Relaxed structures from a DFT study of Ir(acac)(CO)2 adsorbed on Ir(111) precovered with 5.6 NH per nm²

They can include metastable forms and reference structures, such as a clean host or a free molecule. Learned potentials proposed many of the starting structures, and made any amorphous part.

A slab (C7H16Ir151N9O4), relaxed in rev-vdW-DF2 with the first 100 atoms held:
187
Lattice="13.643 0 0 -6.8215 11.8152 0 0 0 30" pbc="T T F"
Ir 1.364 0.788 6
Ir 4.093 0.788 6
Ir 6.821 0.788 6
Ir 9.55 0.788 6
Ir 12.279 0.788 6
Ir 0 3.151 6
Ir 2.729 3.151 6
Ir 5.457 3.151 6
Ir 8.186 3.151 6
Ir 10.914 3.151 6
Ir -1.364 5.514 6
Ir 1.364 5.514 6
Ir 4.093 5.514 6
Ir 6.822 5.514 6
Ir 9.55 5.514 6
Ir -2.729 7.877 6
Ir 0 7.877 6
Ir 2.729 7.877 6
Ir 5.457 7.877 6
Ir 8.186 7.877 6
Ir -4.093 10.24 6
Ir -1.364 10.24 6
Ir 1.364 10.24 6
Ir 4.093 10.24 6
Ir 6.822 10.24 6
Ir 0 0 8.228
Ir 2.729 0 8.228
Ir 5.457 0 8.228
Ir 8.186 0 8.228
Ir 10.914 0 8.228
Ir -1.364 2.363 8.228
Ir 1.364 2.363 8.228
Ir 4.093 2.363 8.228
Ir 6.822 2.363 8.228
Ir 9.55 2.363 8.228
Ir -2.729 4.726 8.228
Ir 0 4.726 8.228
Ir 2.729 4.726 8.228
Ir 5.457 4.726 8.228
Ir 8.186 4.726 8.228
Ir -4.093 7.089 8.228
Ir -1.364 7.089 8.228
Ir 1.364 7.089 8.228
Ir 4.093 7.089 8.228
Ir 6.821 7.089 8.228
Ir -5.457 9.452 8.228
Ir -2.729 9.452 8.228
Ir 0 9.452 8.228
Ir 2.729 9.452 8.228
Ir 5.457 9.452 8.228
Ir 0 1.575 10.456
Ir 2.729 1.575 10.456
Ir 5.457 1.575 10.456
Ir 8.186 1.575 10.456
Ir 10.914 1.575 10.456
Ir -1.364 3.938 10.456
Ir 1.364 3.938 10.456
Ir 4.093 3.938 10.456
Ir 6.822 3.938 10.456
Ir 9.55 3.938 10.456
Ir -2.729 6.301 10.456
Ir 0 6.301 10.456
Ir 2.729 6.301 10.456
Ir 5.457 6.301 10.456
Ir 8.186 6.301 10.456
Ir -4.093 8.665 10.456
Ir -1.364 8.665 10.456
Ir 1.364 8.665 10.456
Ir 4.093 8.665 10.456
Ir 6.821 8.665 10.456
Ir -5.457 11.027 10.456
Ir -2.729 11.027 10.456
Ir 0 11.027 10.456
Ir 2.729 11.027 10.456
Ir 5.457 11.027 10.456
Ir 1.364 0.788 12.684
Ir 4.093 0.788 12.684
Ir 6.821 0.788 12.684
Ir 9.55 0.788 12.684
Ir 12.279 0.788 12.684
Ir 0 3.151 12.684
Ir 2.729 3.151 12.684
Ir 5.457 3.151 12.684
Ir 8.186 3.151 12.684
Ir 10.914 3.151 12.684
Ir -1.364 5.514 12.684
Ir 1.364 5.514 12.684
Ir 4.093 5.514 12.684
Ir 6.822 5.514 12.684
Ir 9.55 5.514 12.684
Ir -2.729 7.877 12.684
Ir 0 7.877 12.684
Ir 2.729 7.877 12.684
Ir 5.457 7.877 12.684
Ir 8.186 7.877 12.684
Ir -4.093 10.24 12.684
Ir -1.364 10.24 12.684
Ir 1.364 10.24 12.684
Ir 4.093 10.24 12.684
Ir 6.822 10.24 12.684
Ir -2.728 4.723 14.84
Ir -2.727 9.454 14.844
Ir 0 0.007 14.884
Ir 1.364 2.375 14.875
Ir 4.089 2.365 14.86
Ir 6.826 2.352 14.911
Ir 9.561 2.356 14.898
Ir -0.003 4.73 14.909
Ir 2.732 4.722 14.936
Ir 8.195 4.733 14.899
Ir 5.459 4.757 14.939
Ir -4.081 7.086 14.925
Ir 1.358 7.093 14.903
Ir 4.088 7.084 14.879
Ir 6.82 7.102 14.874
Ir 5.453 9.443 14.9
Ir -5.455 9.452 14.912
Ir 0.001 9.456 14.851
Ir -1.373 11.804 14.918
Ir 1.372 11.812 14.889
Ir 4.095 11.811 14.921
Ir 2.727 0.031 14.959
Ir 12.255 2.348 14.95
Ir -1.363 7.12 14.973
Ir 2.729 9.48 14.951
Ir 5.518 1.531 17.15
Ir 0.024 1.588 17.068
Ir 8.181 1.57 17.066
Ir -1.413 3.933 17.1
Ir 4.155 3.893 17.128
Ir 6.874 3.901 17.061
Ir 9.513 3.927 17.136
Ir -2.735 6.279 17.147
Ir 0.003 6.283 17.132
Ir 8.184 6.297 17.096
Ir -4.026 8.646 17.094
Ir 4.074 8.624 17.081
Ir 1.344 8.694 17.089
Ir -5.462 11.015 17.135
Ir -2.736 11.011 17.131
Ir 5.493 10.996 17.096
Ir 0.011 11.053 17.126
Ir 1.345 3.923 17.235
Ir 2.733 6.27 17.226
Ir 2.747 1.496 17.312
Ir 10.974 1.561 17.323
Ir 5.467 6.224 17.311
Ir 6.853 8.667 17.251
Ir 2.775 10.966 17.318
Ir -1.35 8.579 17.351
N 4.219 2.361 18.428
N 10.893 4.693 18.403
N 0.098 9.51 18.427
N 1.278 2.305 18.458
N 1.308 5.533 18.467
N 6.928 7.037 18.459
N 4.063 7.157 18.452
N -2.801 9.484 18.456
N 6.822 10.305 18.458
C 11.271 1.483 19.247
C 2.985 10.756 19.246
Ir 9.317 0.909 19.361
H 10.87 4.618 19.426
H 0.184 9.595 19.447
H 1.189 2.299 19.48
H 4.264 2.382 19.452
H 1.321 5.538 19.492
H 6.94 7.041 19.484
H 4.029 7.218 19.476
H -2.843 9.485 19.48
H 6.783 10.336 19.482
O 12.039 1.644 20.145
O 3.229 10.001 20.137
H 8.139 5.166 20.155
H -1.906 11.806 20.151
O 7.599 0.229 20.303
O 9.037 2.733 20.296
C 6.677 0.987 20.785
C 7.916 3.152 20.768
C 6.773 2.371 20.986
C 5.4 0.262 21.108
C 7.908 4.621 21.087
H 5.902 2.876 21.403
H 6.943 4.955 21.487
H -1.195 11.145 21.646
H 4.71 0.871 21.706
H 8.705 4.848 21.811

A slab (C7H16Ir151N9O4), relaxed in rev-vdW-DF2 with the first 100 atoms held:
187
Lattice="13.643 0 0 -6.8215 11.8152 0 0 0 30" pbc="T T F"
Ir 1.364 0.788 6
Ir 4.093 0.788 6
Ir 6.821 0.788 6
Ir 9.55 0.788 6
Ir 12.279 0.788 6
Ir 0 3.151 6
Ir 2.729 3.151 6
Ir 5.457 3.151 6
Ir 8.186 3.151 6
Ir 10.914 3.151 6
Ir -1.364 5.514 6
Ir 1.364 5.514 6
Ir 4.093 5.514 6
Ir 6.822 5.514 6
Ir 9.55 5.514 6
Ir -2.729 7.877 6
Ir 0 7.877 6
Ir 2.729 7.877 6
Ir 5.457 7.877 6
Ir 8.186 7.877 6
Ir -4.093 10.24 6
Ir -1.364 10.24 6
Ir 1.364 10.24 6
Ir 4.093 10.24 6
Ir 6.822 10.24 6
Ir 0 0 8.228
Ir 2.729 0 8.228
Ir 5.457 0 8.228
Ir 8.186 0 8.228
Ir 10.914 0 8.228
Ir -1.364 2.363 8.228
Ir 1.364 2.363 8.228
Ir 4.093 2.363 8.228
Ir 6.822 2.363 8.228
Ir 9.55 2.363 8.228
Ir -2.729 4.726 8.228
Ir 0 4.726 8.228
Ir 2.729 4.726 8.228
Ir 5.457 4.726 8.228
Ir 8.186 4.726 8.228
Ir -4.093 7.089 8.228
Ir -1.364 7.089 8.228
Ir 1.364 7.089 8.228
Ir 4.093 7.089 8.228
Ir 6.821 7.089 8.228
Ir -5.457 9.452 8.228
Ir -2.729 9.452 8.228
Ir 0 9.452 8.228
Ir 2.729 9.452 8.228
Ir 5.457 9.452 8.228
Ir 0 1.575 10.456
Ir 2.729 1.575 10.456
Ir 5.457 1.575 10.456
Ir 8.186 1.575 10.456
Ir 10.914 1.575 10.456
Ir -1.364 3.938 10.456
Ir 1.364 3.938 10.456
Ir 4.093 3.938 10.456
Ir 6.822 3.938 10.456
Ir 9.55 3.938 10.456
Ir -2.729 6.301 10.456
Ir 0 6.301 10.456
Ir 2.729 6.301 10.456
Ir 5.457 6.301 10.456
Ir 8.186 6.301 10.456
Ir -4.093 8.665 10.456
Ir -1.364 8.665 10.456
Ir 1.364 8.665 10.456
Ir 4.093 8.665 10.456
Ir 6.821 8.665 10.456
Ir -5.457 11.027 10.456
Ir -2.729 11.027 10.456
Ir 0 11.027 10.456
Ir 2.729 11.027 10.456
Ir 5.457 11.027 10.456
Ir 1.364 0.788 12.684
Ir 4.093 0.788 12.684
Ir 6.821 0.788 12.684
Ir 9.55 0.788 12.684
Ir 12.279 0.788 12.684
Ir 0 3.151 12.684
Ir 2.729 3.151 12.684
Ir 5.457 3.151 12.684
Ir 8.186 3.151 12.684
Ir 10.914 3.151 12.684
Ir -1.364 5.514 12.684
Ir 1.364 5.514 12.684
Ir 4.093 5.514 12.684
Ir 6.822 5.514 12.684
Ir 9.55 5.514 12.684
Ir -2.729 7.877 12.684
Ir 0 7.877 12.684
Ir 2.729 7.877 12.684
Ir 5.457 7.877 12.684
Ir 8.186 7.877 12.684
Ir -4.093 10.24 12.684
Ir -1.364 10.24 12.684
Ir 1.364 10.24 12.684
Ir 4.093 10.24 12.684
Ir 6.822 10.24 12.684
Ir 4.09 7.087 14.84
Ir 8.194 -0.001 14.894
Ir 10.914 0.004 14.921
Ir 13.632 0.009 14.869
Ir 1.366 2.366 14.904
Ir 4.086 2.356 14.881
Ir 6.822 2.359 14.923
Ir 9.558 2.362 14.895
Ir -2.722 4.731 14.886
Ir 0.001 4.727 14.852
Ir 5.461 4.731 14.876
Ir 8.191 4.727 14.894
Ir -4.09 7.092 14.886
Ir -1.364 7.089 14.94
Ir 1.368 7.093 14.923
Ir 6.796 7.091 14.922
Ir -2.723 9.45 14.88
Ir -0.002 9.448 14.87
Ir -5.456 9.467 14.928
Ir 5.453 9.451 14.882
Ir -4.11 11.81 14.911
Ir -1.361 11.81 14.903
Ir 12.254 2.374 14.993
Ir 2.763 4.714 14.956
Ir 2.725 9.482 14.952
Ir 8.161 6.31 17.044
Ir -2.722 11.014 17.049
Ir 5.523 1.509 17.143
Ir 0.024 1.567 17.11
Ir 8.18 1.573 17.078
Ir 6.918 3.907 17.144
Ir 9.542 3.93 17.099
Ir 1.372 3.953 17.108
Ir 0.06 6.275 17.132
Ir 2.735 6.31 17.135
Ir 4.098 8.634 17.079
Ir 6.875 8.64 17.132
Ir -4.066 8.655 17.122
Ir 1.346 8.656 17.104
Ir -0.004 11.035 17.126
Ir 5.47 10.977 17.105
Ir 2.746 1.555 17.198
Ir 10.988 1.549 17.325
Ir -1.343 3.904 17.253
Ir 4.072 3.915 17.257
Ir -2.749 6.3 17.259
Ir 5.523 6.352 17.278
Ir -1.349 8.661 17.268
Ir -5.393 10.973 17.319
Ir 2.767 10.973 17.312
N 4.182 2.255 18.426
N 0.09 4.734 18.444
N 5.574 4.679 18.397
N 10.831 4.653 18.439
N 4.029 7.153 18.427
N 0.089 9.502 18.432
N 6.757 10.16 18.437
N 1.332 0.833 18.453
N -2.782 7.914 18.484
C 2.967 10.745 19.239
C 11.264 1.455 19.257
Ir 9.313 0.904 19.369
H 5.568 4.644 19.421
H 3.989 7.224 19.449
H 1.31 0.875 19.478
H 4.18 2.256 19.452
H 10.796 4.566 19.463
H 0.095 4.721 19.47
H -2.798 7.927 19.509
H 0.164 9.571 19.454
H 6.715 10.151 19.462
O 3.201 9.99 20.132
O 12.036 1.61 20.153
H 7.963 5.176 20.207
H -1.873 11.709 20.175
O 7.586 0.222 20.291
O 9.029 2.731 20.31
C 6.672 0.97 20.8
C 7.917 3.137 20.813
C 6.778 2.348 21.038
C 5.4 0.236 21.125
C 7.902 4.602 21.151
H 5.92 2.838 21.5
H 4.682 0.858 21.674
H 7.001 4.899 21.703
H 8.791 4.856 21.746
H -1.192 11.154 21.718

A slab (C7H16Ir151N9O4), relaxed in rev-vdW-DF2 with the first 100 atoms held:
187
Lattice="13.643 0 0 -6.8215 11.8152 0 0 0 30" pbc="T T F"
Ir 1.364 0.788 6
Ir 4.093 0.788 6
Ir 6.821 0.788 6
Ir 9.55 0.788 6
Ir 12.279 0.788 6
Ir 0 3.151 6
Ir 2.729 3.151 6
Ir 5.457 3.151 6
Ir 8.186 3.151 6
Ir 10.914 3.151 6
Ir -1.364 5.514 6
Ir 1.364 5.514 6
Ir 4.093 5.514 6
Ir 6.822 5.514 6
Ir 9.55 5.514 6
Ir -2.729 7.877 6
Ir 0 7.877 6
Ir 2.729 7.877 6
Ir 5.457 7.877 6
Ir 8.186 7.877 6
Ir -4.093 10.24 6
Ir -1.364 10.24 6
Ir 1.364 10.24 6
Ir 4.093 10.24 6
Ir 6.822 10.24 6
Ir 0 0 8.228
Ir 2.729 0 8.228
Ir 5.457 0 8.228
Ir 8.186 0 8.228
Ir 10.914 0 8.228
Ir -1.364 2.363 8.228
Ir 1.364 2.363 8.228
Ir 4.093 2.363 8.228
Ir 6.822 2.363 8.228
Ir 9.55 2.363 8.228
Ir -2.729 4.726 8.228
Ir 0 4.726 8.228
Ir 2.729 4.726 8.228
Ir 5.457 4.726 8.228
Ir 8.186 4.726 8.228
Ir -4.093 7.089 8.228
Ir -1.364 7.089 8.228
Ir 1.364 7.089 8.228
Ir 4.093 7.089 8.228
Ir 6.821 7.089 8.228
Ir -5.457 9.452 8.228
Ir -2.729 9.452 8.228
Ir 0 9.452 8.228
Ir 2.729 9.452 8.228
Ir 5.457 9.452 8.228
Ir 0 1.575 10.456
Ir 2.729 1.575 10.456
Ir 5.457 1.575 10.456
Ir 8.186 1.575 10.456
Ir 10.914 1.575 10.456
Ir -1.364 3.938 10.456
Ir 1.364 3.938 10.456
Ir 4.093 3.938 10.456
Ir 6.822 3.938 10.456
Ir 9.55 3.938 10.456
Ir -2.729 6.301 10.456
Ir 0 6.301 10.456
Ir 2.729 6.301 10.456
Ir 5.457 6.301 10.456
Ir 8.186 6.301 10.456
Ir -4.093 8.665 10.456
Ir -1.364 8.665 10.456
Ir 1.364 8.665 10.456
Ir 4.093 8.665 10.456
Ir 6.821 8.665 10.456
Ir -5.457 11.027 10.456
Ir -2.729 11.027 10.456
Ir 0 11.027 10.456
Ir 2.729 11.027 10.456
Ir 5.457 11.027 10.456
Ir 1.364 0.788 12.684
Ir 4.093 0.788 12.684
Ir 6.821 0.788 12.684
Ir 9.55 0.788 12.684
Ir 12.279 0.788 12.684
Ir 0 3.151 12.684
Ir 2.729 3.151 12.684
Ir 5.457 3.151 12.684
Ir 8.186 3.151 12.684
Ir 10.914 3.151 12.684
Ir -1.364 5.514 12.684
Ir 1.364 5.514 12.684
Ir 4.093 5.514 12.684
Ir 6.822 5.514 12.684
Ir 9.55 5.514 12.684
Ir -2.729 7.877 12.684
Ir 0 7.877 12.684
Ir 2.729 7.877 12.684
Ir 5.457 7.877 12.684
Ir 8.186 7.877 12.684
Ir -4.093 10.24 12.684
Ir -1.364 10.24 12.684
Ir 1.364 10.24 12.684
Ir 4.093 10.24 12.684
Ir 6.822 10.24 12.684
Ir 2.727 0.001 14.905
Ir 6.818 2.347 14.91
Ir 1.365 2.363 14.918
Ir 4.092 2.372 14.859
Ir 9.557 2.357 14.89
Ir -2.722 4.734 14.88
Ir -0.002 4.725 14.85
Ir 2.732 4.722 14.919
Ir 5.454 4.724 14.883
Ir 8.198 4.73 14.884
Ir -4.087 7.101 14.92
Ir -1.356 7.09 14.932
Ir 1.367 7.09 14.922
Ir 4.09 7.094 14.877
Ir 6.809 7.089 14.896
Ir -2.722 9.45 14.889
Ir -0.002 9.446 14.881
Ir 8.185 9.448 14.942
Ir 2.723 9.479 14.947
Ir 5.458 9.46 14.869
Ir -6.82 11.812 14.876
Ir -1.37 11.803 14.924
Ir 1.363 11.806 14.892
Ir 4.106 11.808 14.938
Ir 12.257 2.371 14.976
Ir 0.026 1.563 17.087
Ir 2.766 1.625 17.101
Ir 5.505 1.552 17.14
Ir 8.156 1.582 17.057
Ir 1.339 3.908 17.113
Ir 6.896 3.917 17.063
Ir 9.518 3.937 17.089
Ir 0.063 6.261 17.12
Ir 2.753 6.33 17.146
Ir 8.108 6.29 17.059
Ir 1.404 8.614 17.143
Ir 6.823 8.58 17.148
Ir 4.079 8.654 17.107
Ir -2.715 11.042 17.128
Ir -0.016 11.033 17.118
Ir 4.117 3.926 17.24
Ir -2.767 6.28 17.217
Ir 5.494 6.253 17.157
Ir -1.312 8.636 17.227
Ir -5.44 11.047 17.212
Ir 5.471 11.011 17.219
Ir 10.915 1.587 17.329
Ir -1.354 3.913 17.252
Ir -4.127 8.645 17.291
Ir 2.718 10.991 17.339
N 0.018 0.086 18.435
N 4.141 2.279 18.431
N 0.088 4.734 18.444
N 10.811 4.656 18.425
N 4.105 5.567 18.435
N 5.447 9.337 18.393
N 0.102 9.489 18.409
N -2.695 7.84 18.468
N -4.049 10.309 18.453
C 11.148 1.565 19.269
C 2.909 10.811 19.27
Ir 9.219 0.958 19.369
H 10.77 4.588 19.45
H 5.367 9.344 19.416
H 0.162 9.549 19.432
H -0.017 0.137 19.461
H 4.148 2.264 19.455
H 0.094 4.713 19.47
H 4.112 5.593 19.459
H -2.684 7.816 19.494
H -4.09 10.318 19.479
H 7.641 5.195 20.043
H -1.942 11.699 20.133
O 11.903 1.766 20.173
O 3.176 10.086 20.18
O 7.51 0.255 20.298
O 8.887 2.793 20.277
C 7.752 3.192 20.737
C 6.567 0.995 20.769
C 6.629 2.38 20.962
C 7.684 4.666 21.015
C 5.31 0.234 21.09
H 5.746 2.866 21.375
H 8.597 4.994 21.532
H 4.572 0.843 21.628
H 6.802 4.94 21.607
H -1.265 11.159 21.688

A slab (C7H16Ir151N9O4), relaxed in rev-vdW-DF2 with the first 100 atoms held:
187
Lattice="13.643 0 0 -6.8215 11.8152 0 0 0 30" pbc="T T F"
Ir 1.364 0.788 6
Ir 4.093 0.788 6
Ir 6.821 0.788 6
Ir 9.55 0.788 6
Ir 12.279 0.788 6
Ir 0 3.151 6
Ir 2.729 3.151 6
Ir 5.457 3.151 6
Ir 8.186 3.151 6
Ir 10.914 3.151 6
Ir -1.364 5.514 6
Ir 1.364 5.514 6
Ir 4.093 5.514 6
Ir 6.822 5.514 6
Ir 9.55 5.514 6
Ir -2.729 7.877 6
Ir 0 7.877 6
Ir 2.729 7.877 6
Ir 5.457 7.877 6
Ir 8.186 7.877 6
Ir -4.093 10.24 6
Ir -1.364 10.24 6
Ir 1.364 10.24 6
Ir 4.093 10.24 6
Ir 6.822 10.24 6
Ir 0 0 8.228
Ir 2.729 0 8.228
Ir 5.457 0 8.228
Ir 8.186 0 8.228
Ir 10.914 0 8.228
Ir -1.364 2.363 8.228
Ir 1.364 2.363 8.228
Ir 4.093 2.363 8.228
Ir 6.822 2.363 8.228
Ir 9.55 2.363 8.228
Ir -2.729 4.726 8.228
Ir 0 4.726 8.228
Ir 2.729 4.726 8.228
Ir 5.457 4.726 8.228
Ir 8.186 4.726 8.228
Ir -4.093 7.089 8.228
Ir -1.364 7.089 8.228
Ir 1.364 7.089 8.228
Ir 4.093 7.089 8.228
Ir 6.821 7.089 8.228
Ir -5.457 9.452 8.228
Ir -2.729 9.452 8.228
Ir 0 9.452 8.228
Ir 2.729 9.452 8.228
Ir 5.457 9.452 8.228
Ir 0 1.575 10.456
Ir 2.729 1.575 10.456
Ir 5.457 1.575 10.456
Ir 8.186 1.575 10.456
Ir 10.914 1.575 10.456
Ir -1.364 3.938 10.456
Ir 1.364 3.938 10.456
Ir 4.093 3.938 10.456
Ir 6.822 3.938 10.456
Ir 9.55 3.938 10.456
Ir -2.729 6.301 10.456
Ir 0 6.301 10.456
Ir 2.729 6.301 10.456
Ir 5.457 6.301 10.456
Ir 8.186 6.301 10.456
Ir -4.093 8.665 10.456
Ir -1.364 8.665 10.456
Ir 1.364 8.665 10.456
Ir 4.093 8.665 10.456
Ir 6.821 8.665 10.456
Ir -5.457 11.027 10.456
Ir -2.729 11.027 10.456
Ir 0 11.027 10.456
Ir 2.729 11.027 10.456
Ir 5.457 11.027 10.456
Ir 1.364 0.788 12.684
Ir 4.093 0.788 12.684
Ir 6.821 0.788 12.684
Ir 9.55 0.788 12.684
Ir 12.279 0.788 12.684
Ir 0 3.151 12.684
Ir 2.729 3.151 12.684
Ir 5.457 3.151 12.684
Ir 8.186 3.151 12.684
Ir 10.914 3.151 12.684
Ir -1.364 5.514 12.684
Ir 1.364 5.514 12.684
Ir 4.093 5.514 12.684
Ir 6.822 5.514 12.684
Ir 9.55 5.514 12.684
Ir -2.729 7.877 12.684
Ir 0 7.877 12.684
Ir 2.729 7.877 12.684
Ir 5.457 7.877 12.684
Ir 8.186 7.877 12.684
Ir -4.093 10.24 12.684
Ir -1.364 10.24 12.684
Ir 1.364 10.24 12.684
Ir 4.093 10.24 12.684
Ir 6.822 10.24 12.684
Ir 10.913 4.724 14.84
Ir -2.729 9.455 14.842
Ir -0.003 0.009 14.879
Ir 1.363 2.375 14.869
Ir 4.089 2.354 14.873
Ir 6.82 2.361 14.924
Ir 9.557 2.361 14.896
Ir 12.249 2.352 14.948
Ir -0.003 4.731 14.913
Ir 2.744 4.705 14.936
Ir 5.46 4.726 14.869
Ir 8.188 4.735 14.917
Ir -4.077 7.087 14.923
Ir 1.362 7.092 14.886
Ir 4.113 7.063 14.944
Ir 6.823 7.098 14.876
Ir -5.457 9.45 14.908
Ir 5.454 9.447 14.891
Ir -0.002 9.453 14.859
Ir 2.724 9.477 14.927
Ir -1.371 11.8 14.911
Ir 1.372 11.814 14.892
Ir 4.088 11.813 14.917
Ir 2.721 0.021 14.951
Ir -1.36 7.114 14.966
Ir 5.522 1.507 17.134
Ir 0.014 1.597 17.063
Ir 8.178 1.573 17.071
Ir -1.406 3.942 17.106
Ir 9.523 3.937 17.136
Ir -2.732 6.287 17.146
Ir 0.012 6.291 17.137
Ir 8.199 6.325 17.11
Ir -4.027 8.65 17.093
Ir 4.041 8.629 17.062
Ir 1.387 8.678 17.12
Ir -5.467 11.011 17.134
Ir -2.742 11.006 17.128
Ir 0.014 11.046 17.123
Ir 5.48 11.015 17.093
Ir 1.35 3.949 17.23
Ir 4.107 3.931 17.22
Ir 6.909 3.887 17.166
Ir 2.728 6.318 17.154
Ir 6.811 8.687 17.227
Ir 2.712 1.482 17.261
Ir 10.978 1.573 17.319
Ir 5.42 6.34 17.262
Ir -1.347 8.585 17.34
Ir 2.772 10.991 17.305
N 1.275 2.319 18.442
N 4.173 2.267 18.391
N 5.552 4.68 18.398
N 10.901 4.705 18.406
N 6.902 7.093 18.436
N 0.112 9.499 18.414
N 6.809 10.313 18.448
N 1.364 5.583 18.453
N -2.797 9.482 18.454
C 11.279 1.492 19.241
C 3.012 10.768 19.231
Ir 9.325 0.918 19.361
H 4.191 2.301 19.416
H 10.885 4.635 19.43
H 5.54 4.664 19.424
H 0.198 9.577 19.435
H 1.198 2.296 19.466
H 1.363 5.587 19.478
H 6.879 7.104 19.462
H -2.839 9.486 19.479
H 6.771 10.322 19.473
O 12.047 1.652 20.139
O 3.286 10.022 20.117
H 4.932 0.006 20.166
H 8.162 5.182 20.24
O 7.6 0.244 20.296
O 9.065 2.736 20.314
C 6.694 1.001 20.804
C 7.96 3.154 20.82
C 6.812 2.38 21.042
C 5.41 0.286 21.123
C 7.976 4.616 21.17
H 5.959 2.878 21.504
H 7.04 4.949 21.636
H 4.719 0.902 21.712
H -1.194 11.173 21.671
H 8.812 4.827 21.853

A slab (C7H16Ir151N9O4), relaxed in rev-vdW-DF2 with the first 100 atoms held:
187
Lattice="13.643 0 0 -6.8215 11.8152 0 0 0 30" pbc="T T F"
Ir 1.364 0.788 6
Ir 4.093 0.788 6
Ir 6.821 0.788 6
Ir 9.55 0.788 6
Ir 12.279 0.788 6
Ir 0 3.151 6
Ir 2.729 3.151 6
Ir 5.457 3.151 6
Ir 8.186 3.151 6
Ir 10.914 3.151 6
Ir -1.364 5.514 6
Ir 1.364 5.514 6
Ir 4.093 5.514 6
Ir 6.822 5.514 6
Ir 9.55 5.514 6
Ir -2.729 7.877 6
Ir 0 7.877 6
Ir 2.729 7.877 6
Ir 5.457 7.877 6
Ir 8.186 7.877 6
Ir -4.093 10.24 6
Ir -1.364 10.24 6
Ir 1.364 10.24 6
Ir 4.093 10.24 6
Ir 6.822 10.24 6
Ir 0 0 8.228
Ir 2.729 0 8.228
Ir 5.457 0 8.228
Ir 8.186 0 8.228
Ir 10.914 0 8.228
Ir -1.364 2.363 8.228
Ir 1.364 2.363 8.228
Ir 4.093 2.363 8.228
Ir 6.822 2.363 8.228
Ir 9.55 2.363 8.228
Ir -2.729 4.726 8.228
Ir 0 4.726 8.228
Ir 2.729 4.726 8.228
Ir 5.457 4.726 8.228
Ir 8.186 4.726 8.228
Ir -4.093 7.089 8.228
Ir -1.364 7.089 8.228
Ir 1.364 7.089 8.228
Ir 4.093 7.089 8.228
Ir 6.821 7.089 8.228
Ir -5.457 9.452 8.228
Ir -2.729 9.452 8.228
Ir 0 9.452 8.228
Ir 2.729 9.452 8.228
Ir 5.457 9.452 8.228
Ir 0 1.575 10.456
Ir 2.729 1.575 10.456
Ir 5.457 1.575 10.456
Ir 8.186 1.575 10.456
Ir 10.914 1.575 10.456
Ir -1.364 3.938 10.456
Ir 1.364 3.938 10.456
Ir 4.093 3.938 10.456
Ir 6.822 3.938 10.456
Ir 9.55 3.938 10.456
Ir -2.729 6.301 10.456
Ir 0 6.301 10.456
Ir 2.729 6.301 10.456
Ir 5.457 6.301 10.456
Ir 8.186 6.301 10.456
Ir -4.093 8.665 10.456
Ir -1.364 8.665 10.456
Ir 1.364 8.665 10.456
Ir 4.093 8.665 10.456
Ir 6.821 8.665 10.456
Ir -5.457 11.027 10.456
Ir -2.729 11.027 10.456
Ir 0 11.027 10.456
Ir 2.729 11.027 10.456
Ir 5.457 11.027 10.456
Ir 1.364 0.788 12.684
Ir 4.093 0.788 12.684
Ir 6.821 0.788 12.684
Ir 9.55 0.788 12.684
Ir 12.279 0.788 12.684
Ir 0 3.151 12.684
Ir 2.729 3.151 12.684
Ir 5.457 3.151 12.684
Ir 8.186 3.151 12.684
Ir 10.914 3.151 12.684
Ir -1.364 5.514 12.684
Ir 1.364 5.514 12.684
Ir 4.093 5.514 12.684
Ir 6.822 5.514 12.684
Ir 9.55 5.514 12.684
Ir -2.729 7.877 12.684
Ir 0 7.877 12.684
Ir 2.729 7.877 12.684
Ir 5.457 7.877 12.684
Ir 8.186 7.877 12.684
Ir -4.093 10.24 12.684
Ir -1.364 10.24 12.684
Ir 1.364 10.24 12.684
Ir 4.093 10.24 12.684
Ir 6.822 10.24 12.684
Ir 13.639 0 14.848
Ir 8.187 0.008 14.894
Ir -1.361 2.357 14.934
Ir 1.363 2.36 14.926
Ir 4.091 2.372 14.891
Ir 6.812 2.361 14.922
Ir 9.548 2.366 14.872
Ir -0.001 4.727 14.857
Ir 2.726 4.735 14.925
Ir 5.455 4.724 14.854
Ir 8.183 4.718 14.922
Ir 10.917 4.716 14.912
Ir -4.092 7.097 14.886
Ir -1.366 7.085 14.92
Ir 1.355 7.095 14.918
Ir 4.101 7.088 14.894
Ir 6.827 7.076 14.896
Ir -0.001 9.439 14.926
Ir -5.454 9.454 14.911
Ir -2.725 9.457 14.877
Ir 2.733 9.455 14.885
Ir 5.458 9.455 14.918
Ir -4.089 11.814 14.921
Ir -1.361 11.808 14.918
Ir 4.091 11.812 14.928
Ir -0.001 1.559 17.131
Ir 2.74 1.607 17.149
Ir 8.147 1.601 17.137
Ir 10.899 1.571 17.121
Ir -1.316 3.912 17.136
Ir 6.773 3.909 17.138
Ir -2.726 6.295 17.135
Ir -0.035 6.311 17.146
Ir 2.73 6.311 17.116
Ir 5.5 6.313 17.144
Ir 8.187 6.338 17.148
Ir -1.377 8.624 17.134
Ir 6.825 8.614 17.066
Ir -4.133 8.697 17.147
Ir -5.503 11.002 17.132
Ir 0.045 11.034 17.122
Ir 5.501 1.538 17.169
Ir 1.42 3.908 17.155
Ir 9.552 3.936 17.226
Ir 4.059 3.974 17.164
Ir 4.161 8.654 17.172
Ir -2.737 11.015 17.214
Ir 2.757 11.026 17.161
Ir 5.402 11 17.16
Ir 1.32 8.633 17.305
N 4.085 0.831 18.426
N 9.542 2.281 18.421
N 0.047 4.724 18.392
N 5.447 4.745 18.401
N 9.546 5.584 18.413
N 2.812 7.827 18.431
N -2.724 9.375 18.428
N 1.371 10.317 18.441
N 6.79 11.798 18.395
H 4.042 0.831 19.448
H 9.519 2.267 19.449
H 0.084 4.716 19.416
H 5.491 4.77 19.427
H 9.512 5.617 19.437
H 6.784 11.805 19.419
H 2.831 7.809 19.455
H -2.722 9.368 19.453
H 1.345 10.356 19.465
H 6.872 7.283 20.123
H 11.393 3.89 20.326
C 7.226 0.912 21.208
Ir 6.964 2.732 21.208
O 6.682 4.754 21.199
C 7.058 7.076 21.196
O 0.58 11.582 21.233
O 4.009 2.244 21.314
C 5.15 2.437 21.25
O 8.979 3.063 21.256
C 7.575 5.678 21.325
C 11.082 4.106 21.367
C 9.585 4.196 21.406
C 8.95 5.441 21.503
H 9.587 6.314 21.647
H 7.777 7.818 21.564
H -2.084 5.04 21.687
H 6.1 7.178 21.723
H 11.427 3.271 21.992
